Relaxed crystal structures

Ba2YCoO5 (P21/c), relaxed in HSE06:
{"group": "P2_1/c", "cell": {"a": 7.913, "b": 6.093, "c": 14.606, "beta": 122.07}, "sites": [["Ba", "4e", 0.1205, 0.2408, 0.1234], ["Ba", "4e", 0.3692, 0.7372, 0.3632], ["Y", "4e", 0.1286, 0.2463, 0.3716], ["Co", "4e", 0.3433, 0.7375, 0.0908], ["O", "4e", 0.0276, 0.5523, 0.7756], ["O", "4e", 0.1767, 0.7397, 0.6416], ["O", "4e", 0.2448, 0.5401, 0.483], ["O", "4e", 0.2826, 0.0418, 0.5246], ["O", "4e", 0.3868, 0.2359, 0.8381]]}

BaY2CoO5 (Pnma), relaxed in HSE06:
{"group": "Pnma", "cell": {"a": 12.26, "b": 5.698, "c": 7.076}, "sites": [["Ba", "4c", 0.1, 0.25, 0.0759], ["Y", "4c", 0.2091, 0.25, 0.6182], ["Y", "4c", 0.4258, 0.25, 0.8987], ["Co", "4c", 0.348, 0.25, 0.3051], ["O", "4c", 0.3984, 0.25, 0.5742], ["O", "8d", 0.0661, 0.5037, 0.6657], ["O", "8d", 0.2251, 0.0012, 0.3592]]}

Y3CoO6 (Cmc21), relaxed in HSE06:
{"group": "Cmc2_1", "cell": {"a": 8.838, "b": 11.077, "c": 5.398}, "sites": [["Y", "4a", 0, 0.1023, 0], ["Y", "8b", 0.1969, 0.3914, 0.0494], ["Co", "4a", 0, 0.3137, 0.5803], ["O", "4a", 0, 0.2851, 0.249], ["O", "4a", 0, 0.4572, 0.7484], ["O", "8b", 0.156, 0.2362, 0.7654], ["O", "8b", 0.1608, 0.0167, 0.2762]]}

Ba3CoO5 (I4/mcm), relaxed in HSE06:
{"group": "I4/mcm", "cell": {"a": 7.291, "c": 11.623}, "sites": [["Ba", "4a", 0, 0, 0.25], ["Ba", "8h", 0.1781, 0.6781, 0], ["Co", "4b", 0, 0.5, 0.25], ["O", "4c", 0, 0, 0], ["O", "16l", 0.1368, 0.6368, 0.3432]]}

Ba2CoO4 (Pnma), relaxed in HSE06:
{"group": "Pnma", "cell": {"a": 7.602, "b": 5.889, "c": 10.571}, "sites": [["Ba", "4c", 0.0087, 0.25, 0.1924], ["Ba", "4c", 0.3503, 0.25, 0.9276], ["Co", "4c", 0.2772, 0.25, 0.5772], ["O", "4c", 0.0089, 0.25, 0.9193], ["O", "4c", 0.1917, 0.25, 0.4182], ["O", "8d", 0.1867, 0.0022, 0.6471]]}

CoO (P63mc), relaxed in HSE06:
{"group": "P6_3mc", "cell": {"a": 3.244, "c": 5.23}, "sites": [["Co", "2b", "1/3", "2/3", 0], ["O", "2b", "1/3", "2/3", 0.3799]]}

CoO2 (I4/m), relaxed in HSE06:
{"group": "I4/m", "cell": {"a": 9.352, "c": 2.832}, "sites": [["Co", "8h", 0.1516, 0.3337, 0], ["O", "8h", 0.0409, 0.6633, 0], ["O", "8h", 0.2962, 0.6562, 0]]}
